Relaxed structures: amorphous SiO2/HfO2 with an oxide layer of 50% Bi and 50% Ce

Each slab has the added oxide between SiO2 below and HfO2 above. Learned potentials melted, quenched and relaxed it. DFT then relaxed only its middle, for up to 12 steps.

A slab (Bi4Ce4Hf24O110Si24), relaxed in r2SCAN:
166
Lattice="10.5 0 0 0 10.5 0 0 0 30" pbc="T T F"
O 4.05 3.231 5.438
O 6.595 4.036 5.51
O 1.349 4.02 5.69
O 7.47 6.649 5.701
O 6.12 1.372 5.847
O 3.249 5.728 5.92
O 5.039 7.69 5.856
Si 5.555 2.891 6.022
O 9.084 4.483 6.109
O 6.96 9.418 6.057
Si 2.902 4.169 6.17
Si 7.578 5.099 6.275
Si 6.583 7.89 6.337
O 8.576 0.774 6.529
Si 0.034 3.964 6.675
Si 3.808 7.034 6.685
Si 7.029 0.372 6.783
O 2.605 8.134 6.794
O 0.534 10.145 7.027
O 0.008 2.388 7.062
Si 9.966 0.881 7.339
O 5.448 2.96 7.629
Si 1.488 8.949 7.68
O 2.979 3.756 7.761
O 6.995 5.216 7.81
O 0.316 5.029 7.866
O 6.71 7.757 7.961
O 4.504 6.445 8.059
O 0.514 7.755 8.236
O 6.599 0.377 8.408
Si 6.077 6.374 8.528
Si 4.164 3.02 8.586
O 2.411 9.719 8.766
O 9.461 0.794 8.869
Si 0.559 6.25 8.877
O 3.743 1.508 8.994
O 2.103 6.01 9.38
Si 2.742 0.46 9.709
Si 6.657 9.961 9.818
O 4.162 4.067 9.865
O 9.967 6.168 10.034
O 7.966 9.054 10.033
O 1.28 0.976 10.063
Si 10.273 1.443 10.13
O 6.215 6.564 10.136
O 5.375 8.983 10.236
O 0.016 3.051 10.349
Si 3.127 5.261 10.386
O 6.725 0.679 10.951
O 3.418 0.12 11.104
O 3.99 6.409 11.124
Ce 8.462 7.236 11.095
Si 5.13 7.639 11.222
O 9.425 0.886 11.401
O 2.118 4.525 11.475
Si 0.809 3.567 11.698
Si 7.899 1.324 11.838
O 7.91 2.938 11.8
O 7.891 5.518 12.327
O 9.89 8.315 12.26
O 6.356 7.67 12.435
O 3.998 8.411 12.386
Si 3.263 9.852 12.498
O 1.381 2.33 12.595
O 10.171 4.268 12.599
Si 8.552 4.135 12.731
O 1.692 9.576 12.844
O 7.848 0.781 13.379
Si 0.476 8.596 13.395
O 3.944 0.365 13.579
O 5.098 5.934 13.932
O 1.107 7.207 13.945
Bi 3.069 2.719 13.951
Si 6.155 7.209 14.036
Bi 10.112 0.982 14.083
O 5.415 2.648 14.123
O 8.231 3.709 14.276
Ce 3.086 6.845 14.483
O 10.284 9.465 14.599
Ce 5.966 0.565 14.667
O 5.426 8.462 14.816
O 7.309 6.609 14.99
Ce 6.4 4.302 15.19
O 2.64 4.758 15.246
O 2.098 1.311 15.345
O 2.803 9.005 15.679
O 7.436 10.098 15.949
Si 2.832 0.053 16.147
O 9.804 1.381 16.132
O 4.458 0.216 16.438
O 6.616 2.146 16.441
O 4.062 6.671 16.458
O 4.981 3.996 16.771
Bi 8.467 8.214 16.863
Hf 4.723 8.497 16.913
Hf 8.041 1.025 17.309
Hf 3.171 4.862 17.28
O 2.099 0.34 17.602
Hf 0.561 1.822 17.656
O 1.594 3.454 17.789
O 6.53 8.082 17.81
O 9.027 9.916 18.171
Hf 5.412 2.524 18.287
O 9.217 2.349 18.393
O 2.433 6.196 18.505
O 3.591 8.757 18.464
O 6.687 0.716 18.751
O 8.712 7.052 18.754
O 3.79 3.609 18.898
O 6.844 3.499 19.052
O 5.256 6.217 19.435
O 0.599 0.833 19.46
O 4.422 0.872 19.523
Hf 2.578 0.039 19.656
Hf 6.886 7.203 19.804
O 0.057 4.081 19.927
Hf 2.053 3.717 20.023
Hf 3.598 7.174 19.959
Hf 8.621 3.496 20.081
Hf 9.45 10.339 20.156
Bi 10.267 6.705 20.262
O 5.368 8.597 20.381
O 0.024 8.787 20.362
Hf 5.949 10.426 20.485
O 2.439 1.889 20.731
O 8.01 5.487 20.681
O 7.762 9.115 20.657
O 8.117 1.65 20.78
O 2.606 5.467 20.814
O 2.654 8.887 20.763
O 4.055 0.111 22.362
O 9.304 0.112 22.355
O 4.053 3.607 22.362
O 9.302 3.609 22.357
O 4.05 7.106 22.356
O 9.3 7.107 22.351
O 1.519 7.108 22.545
O 6.77 7.107 22.545
O 1.525 0.11 22.556
O 6.772 0.107 22.552
O 1.522 3.608 22.556
O 6.771 3.606 22.555
Hf 2.639 1.86 22.846
Hf 7.888 1.857 22.839
Hf 2.636 5.36 22.84
Hf 7.886 5.358 22.834
Hf 2.636 8.857 22.837
Hf 7.886 8.857 22.832
Hf 0.05 0.107 23.943
Hf 5.301 0.105 23.947
Hf 0.047 3.608 23.945
Hf 5.3 3.606 23.948
Hf 0.047 7.107 23.937
Hf 5.299 7.105 23.94
O 4.002 1.86 24.326
O 9.251 1.86 24.317
O 4 5.361 24.317
O 9.249 5.363 24.313
O 4.002 8.856 24.312
O 9.251 8.859 24.307
O 1.193 1.858 24.37
O 6.445 1.854 24.366
O 1.192 5.361 24.364
O 6.444 5.358 24.362
O 1.194 8.855 24.362
O 6.446 8.853 24.362

A slab (Bi4Ce4Hf24O110Si24), relaxed in r2SCAN:
166
Lattice="10.5 0 0 0 10.5 0 0 0 30" pbc="T T F"
O 5.556 5.339 5.5
O 2.915 6.08 5.527
O 3.831 10.454 5.539
O 4.749 7.971 5.621
O 6.627 9.704 5.643
O 1.243 9.675 5.774
Si 4.431 6.442 6.005
O 9.223 9.119 6.042
O 7.293 3.114 6.052
Si 5.069 9.499 6.079
O 1.045 4.351 6.161
O 0.517 7.113 6.159
Si 2.395 0.167 6.337
O 1.891 1.73 6.392
Si 1.555 5.878 6.416
O 9.864 2.401 6.463
Si 6.113 4.17 6.498
Si 0.204 8.68 6.551
Si 7.862 9.688 6.72
Si 0.844 2.901 6.897
Si 8.362 2.306 7.029
O 4.822 3.277 6.971
O 8.015 0.734 7.209
O 4.457 6.346 7.619
O 5.171 9.845 7.678
O 6.718 4.893 7.837
O 2.683 10.059 7.824
O 7.599 8.615 7.935
O 1.917 5.953 7.997
O 0.293 8.938 8.158
O 8.348 3.036 8.5
O 0.941 3.118 8.51
Si 4.509 2.993 8.55
O 3.85 1.557 8.749
Si 3.371 5.82 8.682
Si 4.021 10.445 8.66
Si 7.117 3.914 9.081
O 3.652 4.265 9.1
O 5.866 2.961 9.434
Si 7.522 8.785 9.565
Si 0.156 8.635 9.764
O 3.573 6.88 9.876
O 6.733 10.144 10.007
O 9.057 8.794 10.136
O 3.934 9.753 10.084
Si 0.88 2.99 10.152
O 0.612 7.123 10.228
O 6.819 7.468 10.246
O 7.441 4.851 10.344
O 10.091 2.146 10.68
O 2.193 2.206 10.733
O 0.873 4.556 10.668
O 0.991 9.627 10.715
Si 6.829 6.121 11.152
Si 6.375 0.517 11.378
Si 0.948 6.014 11.37
Si 3.931 6.79 11.441
O 7.628 1.529 11.535
O 5.234 5.777 11.529
Ce 2.711 0.111 11.625
O 4.929 1.26 11.563
Si 9.129 1.963 11.998
Bi 3.743 3.502 12.013
O 2.521 6.153 11.993
O 4.37 8.094 12.27
O 7.683 6.27 12.502
O 6.457 9.815 12.512
O 9.05 3.435 12.644
O 10.419 6.267 12.612
O 1.844 3.488 13.03
O 9.645 0.903 13.12
Bi 9.242 8.175 13.295
Si 5.294 9.011 13.315
O 1.902 0.744 13.443
O 4.984 3.371 13.74
Hf 8.841 5.02 13.722
O 4.138 10.023 13.774
O 6.106 8.209 14.437
Si 1.437 3.784 14.549
O 10.498 9.054 14.735
Hf 0.246 0.558 14.78
O 7.295 4.409 14.774
O 10.471 4.466 14.936
O 9.081 6.789 14.916
Si 5.703 4.113 14.989
Bi 3.558 1.094 15.118
O 2.662 4.602 15.156
O 1.181 2.41 15.424
O 5.038 5.572 15.37
O 1.916 10.414 15.907
O 1.763 7.142 16.225
O 9.422 1.159 16.334
O 5.521 3.133 16.264
Bi 6.234 7.24 16.272
Hf 10.226 7.44 16.626
O 4.338 10.235 16.599
Hf 3.207 5.685 16.664
O 4.216 7.565 16.754
O 8.707 8.706 16.796
Hf 2.689 8.92 16.949
Ce 10.189 3.392 17.106
Hf 8.238 10.446 17.578
O 1.76 4.552 17.689
O 6.671 1.282 17.927
O 0.8 8.736 17.939
O 4.781 5.049 18.003
O 10.084 5.867 17.97
O 6.446 9.164 18.029
O 0.643 2.069 18.246
Hf 5.926 3.188 18.218
O 7.933 3.843 18.251
Hf 5.001 0.134 18.483
O 4.224 2.01 18.742
O 3.136 9.655 18.877
O 2.851 6.761 19.151
O 8.614 9.984 19.401
Hf 1.253 5.52 19.459
O 8.09 7.011 19.604
Ce 2.139 2.185 19.708
Hf 1.467 8.961 19.823
Hf 4.419 5.627 19.872
Hf 7.109 8.783 19.93
Ce 8.351 5.095 19.97
O 2.872 4.199 20.088
O 0.093 4.007 20.24
O 5.863 4.083 20.176
O 0.895 0.259 20.34
O 5.719 10.349 20.328
O 0.476 7.231 20.364
O 5.554 7.228 20.363
O 1.789 2.001 21.986
O 7.039 2.001 21.984
O 1.79 5.501 21.988
O 7.04 5.502 21.986
O 1.793 8.995 21.991
O 7.041 8.998 21.987
O 4.513 2.009 22.18
O 9.762 1.999 22.178
O 4.511 5.511 22.182
O 9.763 5.504 22.182
O 4.513 9.006 22.182
O 9.764 9 22.181
Hf 0.378 0.251 22.469
Hf 5.628 0.257 22.468
Hf 0.378 3.752 22.469
Hf 5.627 3.759 22.468
Hf 0.382 7.252 22.474
Hf 5.63 7.258 22.47
Hf 3.042 2.007 23.57
Hf 8.29 2 23.569
Hf 3.042 5.507 23.574
Hf 8.293 5.501 23.571
Hf 3.045 9.005 23.575
Hf 8.293 9 23.571
O 1.747 0.257 23.944
O 6.995 0.255 23.943
O 1.746 3.757 23.944
O 6.996 3.755 23.942
O 1.751 7.251 23.949
O 7.001 7.252 23.944
O 4.188 0.258 23.993
O 9.438 0.25 23.993
O 9.438 3.749 23.992
O 4.189 3.758 23.994
O 4.194 7.259 24.001
O 9.442 7.252 23.999

A slab (Bi4Ce4Hf24O110Si24), relaxed in r2SCAN:
166
Lattice="10.5 0 0 0 10.5 0 0 0 29" pbc="T T F"
O 7.792 6.409 5.084
O 9.318 0.576 5.198
O 6.5 4.325 5.237
O 5.131 6.697 5.192
O 0.735 9.336 5.222
O 4.4 3.028 5.274
O 9.634 3.344 5.368
O 7.236 1.981 5.523
O 1.735 3.892 5.459
O 2.828 7.731 5.481
O 10.344 5.91 5.575
Si 6.416 5.857 5.659
Si 5.953 2.95 5.839
O 9.013 8.357 5.838
Si 8.843 1.992 5.858
Si 9.833 9.723 5.934
Si 0.259 4.372 5.979
Si 9.035 6.769 6.04
Si 2.049 9.017 6.079
Si 3.193 3.701 6.188
O 2.794 10.474 6.187
Si 3.943 6.858 6.295
O 3.531 5.275 6.668
O 3.059 2.506 7.31
O 6.294 5.914 7.288
O 9.304 1.963 7.427
O 5.747 2.725 7.428
Si 2.815 0.906 7.539
O 4.352 7.884 7.531
O 9.842 10.011 7.534
O 0.318 4.396 7.606
O 8.743 6.346 7.612
O 1.593 8.544 7.562
O 1.346 0.961 8.23
Si 10.226 0.905 8.261
O 3.918 0.04 8.425
Si 7.461 5.685 8.39
O 7.516 4.09 8.707
Si 4.279 8.956 8.748
Si 6.382 2.985 8.905
O 1.377 6.376 8.957
Si 0.449 5.064 9.084
Si 1.635 7.961 9.062
O 5.702 8.928 9.482
O 7.058 1.72 9.619
O 3.117 8.285 9.684
O 9.615 0.947 9.772
O 9.541 5.518 9.848
O 6.785 6.225 9.767
O 5.445 3.786 9.974
O 1.102 4.031 10.143
O 0.612 8.692 10.065
Si 8.193 1.062 10.597
Si 6.117 5.072 10.757
O 7.537 10.114 10.926
Si 6.141 9.322 10.988
Si 8.987 5.459 11.368
O 7.551 4.624 11.54
O 4.875 10.136 11.61
O 5.006 5.629 11.72
Si 0.972 8.8 11.664
Si 1.018 3.869 11.775
O 6.404 8.042 11.931
O 2.143 9.957 11.91
O 8.532 1.737 12.033
O 8.757 6.877 12.104
O 1.005 2.321 12.172
O 10.035 4.545 12.23
O 1.482 7.367 12.168
O 10.197 9.431 12.424
O 2.196 4.613 12.55
Si 3.621 9.911 12.632
Ce 3.332 6.411 12.823
Si 7.491 7.471 12.987
Ce 10.363 0.891 13.179
O 3.758 8.504 13.415
O 3.685 0.649 13.672
O 6.906 6.204 13.852
Ce 8.01 3.899 13.992
O 7.782 8.557 14.15
O 6.296 3.116 14.513
O 9.598 2.438 14.723
Bi 6.78 0.013 15.034
O 3.575 5.84 14.966
O 1.001 0.518 15.114
Hf 3.094 0.725 15.528
Bi 4.394 3.906 15.607
O 8.628 5.143 15.615
Ce 7.019 7.043 15.989
O 5.772 8.894 15.972
O 2.312 2.489 16.092
Hf 0.378 2.123 16.307
Bi 2.528 7.546 16.264
O 8.397 0.036 16.388
O 5.001 0.776 16.371
O 5.782 5.181 16.56
O 3.042 9.605 16.614
O 9.031 7.586 16.703
O 0.168 3.914 17.268
Hf 9.641 5.683 17.286
O 0.939 6.674 17.481
O 4.014 7.634 17.85
Hf 4.923 9.727 17.804
O 4.45 3.329 17.939
Hf 8.927 9.342 17.895
O 7.571 2.881 18.043
O 7.01 8.552 18.124
O 0.466 1.616 18.241
O 7.727 5.835 18.174
Hf 6.242 4.286 18.354
O 0.438 9.063 18.363
O 3.321 0.342 18.811
O 5.808 0.655 19.041
O 8.778 0.167 19.349
Hf 0.452 3.542 19.309
O 10.094 5.398 19.303
Hf 4.141 2.055 19.48
Hf 0.681 7.148 19.532
Bi 1.257 0.101 19.588
Hf 7.574 1.665 19.607
O 2.242 5.739 19.642
O 5.625 5.748 19.651
Hf 3.875 6.815 19.722
Hf 7.201 7.197 19.652
O 9.142 7.92 19.934
O 2.272 2.859 20.043
O 5.856 3.034 20.136
O 9.272 2.922 20.161
O 2.3 8.296 20.152
O 5.537 8.266 20.16
O 0.481 1.731 21.778
O 3.978 1.732 21.778
O 7.479 1.733 21.779
O 0.481 6.983 21.77
O 3.981 6.984 21.77
O 7.482 6.984 21.771
O 0.481 4.258 21.968
O 3.978 4.258 21.965
O 7.479 4.26 21.967
O 0.48 9.51 21.968
O 3.986 9.511 21.967
O 7.484 9.512 21.964
Hf 2.229 3.141 22.26
Hf 5.728 3.144 22.257
Hf 9.229 3.143 22.259
Hf 2.233 8.395 22.25
Hf 5.734 8.395 22.251
Hf 9.231 8.394 22.253
Hf 0.481 0.478 23.361
Hf 3.983 0.478 23.361
Hf 7.483 0.479 23.361
Hf 0.482 5.731 23.355
Hf 3.98 5.731 23.353
Hf 7.481 5.731 23.355
O 2.228 1.771 23.736
O 5.726 1.776 23.734
O 9.233 1.774 23.734
O 2.229 7.024 23.723
O 5.731 7.026 23.725
O 9.233 7.024 23.727
O 2.231 4.581 23.785
O 5.729 4.585 23.779
O 9.23 4.583 23.782
O 2.234 9.829 23.78
O 5.736 9.832 23.783
O 9.229 9.83 23.785

A slab (Bi4Ce4Hf24O110Si24), relaxed in r2SCAN:
166
Lattice="10.5 0 0 0 10.5 0 0 0 29" pbc="T T F"
O 3.676 7.601 5.024
O 5.307 5.463 5.239
O 3.082 10.198 5.157
O 2.122 2.226 5.32
O 2.661 4.949 5.314
O 0.123 4.007 5.515
O 5.762 9.239 5.53
Si 3.829 6.07 5.621
O 0.396 0.261 5.748
Si 4.127 9.036 5.702
O 7.866 4.524 5.772
O 7.292 7.121 5.764
O 8.358 9.813 5.827
Si 1.979 0.696 5.896
O 8.884 2.026 5.873
Si 1.704 3.715 5.877
Si 6.698 5.622 6.12
Si 9.169 3.607 6.197
Si 7.172 8.71 6.196
Si 9.377 0.523 6.326
O 3.804 6.419 7.203
O 4.008 9.13 7.319
O 2.336 0.606 7.491
O 1.901 3.538 7.479
O 6.119 5.39 7.671
O 9.402 3.874 7.783
O 7.287 8.563 7.83
O 9.405 0.626 7.952
O 8.967 6.445 8.066
Si 3.455 10.267 8.315
Si 4.685 5.792 8.395
Si 9.754 5.168 8.688
O 0.86 5.498 8.74
Si 8.414 7.812 8.741
O 4.608 0.813 8.837
Si 2.042 4.342 8.821
O 9.759 8.744 8.9
O 3.617 4.693 8.979
Si 9.562 10.31 9.307
O 2.81 9.5 9.61
O 5.087 6.595 9.736
O 1.635 3.284 9.948
O 0.247 0.511 10.125
O 9.343 4.967 10.241
O 7.718 7.816 10.212
O 8.269 10.374 10.278
Si 5.062 0.707 10.427
O 5.862 9.816 10.599
Si 7.327 9.22 10.964
O 5.697 2.012 11.133
Si 2.966 9.662 11.242
O 5.582 4.458 11.342
Si 4.971 5.973 11.261
O 3.761 0.542 11.396
Si 1.733 3.317 11.547
Si 0.472 0.565 11.726
O 3.439 5.728 11.665
Bi 1.843 6.993 11.721
Si 9.724 5.082 11.837
O 3.274 3.161 11.927
Si 4.888 3.167 11.997
O 0.866 4.642 11.993
O 3.581 8.398 11.973
O 1.519 9.856 11.995
O 0.963 2.034 12.126
O 5.872 6.793 12.305
O 9.686 6.593 12.394
O 9.691 0.25 12.632
O 8.854 3.995 12.631
O 7.47 9.092 12.566
Bi 8.533 2.064 13.35
O 5.08 2.983 13.622
O 1.655 6.994 13.725
Ce 9.433 8.489 13.829
Ce 5.826 7.99 14.001
O 10.054 2.281 14.659
O 3.398 4.818 14.724
O 7.982 7.403 14.696
Si 3.947 3.327 14.815
O 2.776 2.178 14.905
O 8.81 10.064 15.204
O 4.002 7.606 15.359
Hf 2.337 6.354 15.453
O 6.039 9.119 15.671
O 0.411 7.553 15.771
Bi 9.626 5.749 16.03
O 3.868 0.094 16.065
O 1.163 0.329 16.097
Si 2.591 1.106 16.146
Bi 6.011 1.093 16.064
Hf 9.721 1.043 16.16
O 4.79 3.099 16.186
O 7.946 2.209 16.369
O 1.025 4.916 16.366
Hf 4.36 8.637 17.101
O 2.677 7.18 17.448
O 2.586 1.965 17.584
O 9.381 7.168 17.751
O 5.925 7.391 17.764
Ce 0.882 8.589 17.837
O 9.916 2.163 17.903
O 5.888 10.081 17.887
O 9.553 10.088 17.899
O 9.498 4.606 17.994
Ce 7.67 8.643 17.99
O 6.074 2.058 18.054
O 6.201 4.597 18.114
O 2.779 9.657 18.119
O 2.758 4.538 18.177
Hf 7.845 3.257 18.274
Hf 4.466 3.424 18.303
Hf 0.956 3.531 18.281
Hf 2.683 6.111 19.515
Hf 5.999 6.106 19.526
O 0.859 7.131 19.491
Hf 2.686 0.628 19.551
Hf 6.029 0.693 19.62
Hf 9.778 0.823 19.565
Hf 9.492 6.011 19.56
O 7.977 1.893 19.685
O 1.049 1.977 19.7
O 4.241 1.979 19.684
O 4.288 7.189 19.66
O 7.769 7.168 19.686
O 0.773 4.649 19.941
O 0.843 9.933 19.941
O 7.758 9.889 19.915
O 7.947 4.611 20.011
O 4.439 4.669 20.012
O 4.41 10.01 20.098
O 2.617 0.56 21.658
O 6.117 0.563 21.653
O 9.608 0.562 21.655
O 2.619 5.812 21.663
O 6.121 5.814 21.665
O 9.61 5.813 21.666
O 2.621 3.283 21.852
O 6.118 3.286 21.857
O 9.616 3.286 21.854
O 2.62 8.533 21.854
O 6.123 8.532 21.857
O 9.619 8.532 21.854
Hf 0.869 4.399 22.143
Hf 4.37 4.399 22.145
Hf 7.867 4.403 22.148
Hf 0.868 9.648 22.14
Hf 4.372 9.647 22.138
Hf 7.869 9.649 22.138
Hf 2.619 1.81 23.241
Hf 6.117 1.808 23.241
Hf 9.615 1.812 23.24
Hf 2.62 7.062 23.246
Hf 6.121 7.062 23.251
Hf 9.618 7.063 23.25
O 0.862 0.515 23.611
O 4.371 0.513 23.611
O 7.864 0.516 23.612
O 0.87 5.765 23.618
O 4.37 5.765 23.62
O 7.866 5.766 23.628
O 0.87 2.956 23.664
O 4.366 2.955 23.671
O 7.867 2.958 23.671
O 0.87 8.208 23.669
O 4.37 8.207 23.668
O 7.872 8.21 23.673

A slab (Bi4Ce4Hf24O110Si24), relaxed in r2SCAN:
166
Lattice="10.5 0 0 0 10.5 0 0 0 30" pbc="T T F"
O 2.317 4.683 5.356
O 4.77 3.497 5.549
O 10.159 4.002 5.518
O 4.715 6.122 5.626
O 7.372 3.883 5.908
Si 3.841 4.795 5.948
O 1.594 2.268 6.129
Si 1.159 3.825 6.144
O 6.919 7.622 6.16
O 6.469 1.469 6.381
Si 6.066 3.047 6.432
O 2.811 0.039 6.502
Si 8.874 3.632 6.47
O 8.157 9.908 6.502
Si 5.41 7.195 6.636
O 4.389 8.449 6.704
O 8.982 2.022 6.763
O 9.612 7.793 6.916
Si 8.081 8.376 7.044
Si 7.846 0.887 7.059
Si 2.26 1.358 7.278
Si 3.17 9.232 7.395
O 3.602 4.779 7.547
O 1.856 8.238 7.562
O 1.033 4.197 7.731
O 8.996 4.578 7.792
O 5.712 3.369 8.004
Si 0.318 7.854 8.037
O 3.384 2.216 8.091
O 5.585 6.609 8.151
O 1.217 0.791 8.381
Si 4.162 3.597 8.49
O 7.768 0.681 8.644
Si 10.361 4.846 8.645
O 7.567 8.204 8.603
O 0.245 6.421 8.811
O 3.718 9.927 8.771
O 10.392 9.069 9.014
Si 6.304 7.497 9.322
Si 0.574 10.468 9.546
O 4.31 3.958 10.037
Si 8.322 1.075 10.125
O 7.848 2.637 10.072
O 10.303 4.282 10.132
O 5.351 8.535 10.069
O 9.943 0.899 10.184
O 6.846 6.4 10.393
Si 4.13 9.589 10.386
O 1.705 9.904 10.53
Ce 6.391 3.867 10.752
O 4.554 0.554 10.917
O 7.798 0.261 11.383
Si 9.84 4.701 11.634
O 9.116 6.188 11.611
O 3.524 8.81 11.814
Si 7.523 6.55 11.927
Ce 0.869 8.499 11.997
O 8.829 3.625 12.239
O 5.641 2.551 12.307
Si 4.85 1.107 12.439
O 0.671 4.892 12.55
O 6.805 5.234 12.565
O 7.325 7.943 12.613
O 4.044 6.545 12.986
O 1.033 10.457 12.979
O 5.726 0.053 13.231
O 3.407 1.396 13.167
Si 3.632 8.049 13.336
Bi 3.83 4.517 13.38
O 9.99 8.44 13.447
O 1.104 2.508 13.539
Ce 7.777 9.983 13.47
Si 1.9 1.117 13.734
O 2.055 8.121 13.809
Si 0.816 4.046 13.973
Ce 7.718 3.547 14.19
O 7.551 1.635 14.594
O 4.426 8.69 14.579
O 2.16 4.609 14.686
O 9.944 4.13 14.816
O 5.373 4.368 14.799
Hf 0.538 9.455 15.034
O 9.352 10.366 15.058
O 1.809 0.534 15.247
O 6.006 6.882 15.5
O 6.814 9.364 15.567
Si 5.502 8.398 15.779
O 7.536 4.857 16.02
Si 5.964 5.34 15.988
Bi 9.458 6.422 16.48
O 0.216 8.336 16.67
Bi 7.539 0.535 16.856
O 0.478 5.141 17.114
O 5.823 1.698 17.271
Bi 0.509 3 17.293
O 5.174 5.14 17.336
O 4.995 8.602 17.281
O 9.029 10.051 18.459
O 9.492 6.783 18.6
O 9.72 3.614 18.787
O 1.837 3.704 18.763
Hf 0.093 8.8 18.787
O 1.398 10.261 18.751
O 6.944 6.971 18.886
O 7.055 3.493 19.005
O 1.501 7.089 19.019
O 6.505 10.41 19.058
Hf 5.644 1.937 19.217
Hf 5.83 5.198 19.216
Hf 5.576 8.511 19.223
Hf 0.455 5.334 19.284
O 3.766 1.441 19.762
O 4.522 6.659 19.75
O 4.633 3.75 19.924
O 3.893 9.039 20.168
Hf 2.46 0.015 20.377
Hf 8.187 10.409 20.388
O 9.262 1.557 20.488
Hf 2.799 3.257 20.466
Hf 8.434 3.337 20.472
Hf 8.256 6.941 20.486
Hf 2.795 7.23 20.516
O 9.396 8.653 20.514
O 9.519 5.249 20.71
O 6.782 1.706 20.936
O 1.88 5.22 20.866
O 6.829 8.614 20.934
O 1.573 1.754 21.015
O 6.934 5.288 20.972
O 1.499 8.761 21.001
O 2.787 3.469 22.605
O 8.038 3.467 22.609
O 2.783 6.977 22.603
O 8.035 6.966 22.608
O 2.789 10.468 22.601
O 8.041 10.461 22.609
O 0.262 3.47 22.797
O 5.515 3.468 22.803
O 0.259 6.97 22.797
O 5.51 6.968 22.8
O 0.264 10.469 22.796
O 5.515 10.468 22.802
Hf 1.38 1.719 23.087
Hf 6.63 1.717 23.095
Hf 1.376 5.221 23.088
Hf 6.627 5.22 23.093
Hf 1.379 8.72 23.085
Hf 6.628 8.718 23.093
Hf 4.043 3.467 24.19
Hf 9.295 3.467 24.19
Hf 4.04 6.969 24.188
Hf 9.293 6.968 24.189
Hf 4.043 10.466 24.187
Hf 9.297 10.465 24.189
O 2.751 1.72 24.558
O 5.191 1.717 24.615
O 8.004 1.719 24.564
O 10.444 1.716 24.61
O 2.747 5.223 24.559
O 5.188 5.218 24.616
O 8.001 5.22 24.563
O 10.441 5.218 24.612
O 2.75 8.724 24.559
O 5.19 8.716 24.615
O 8.001 8.717 24.566
O 10.443 8.718 24.612
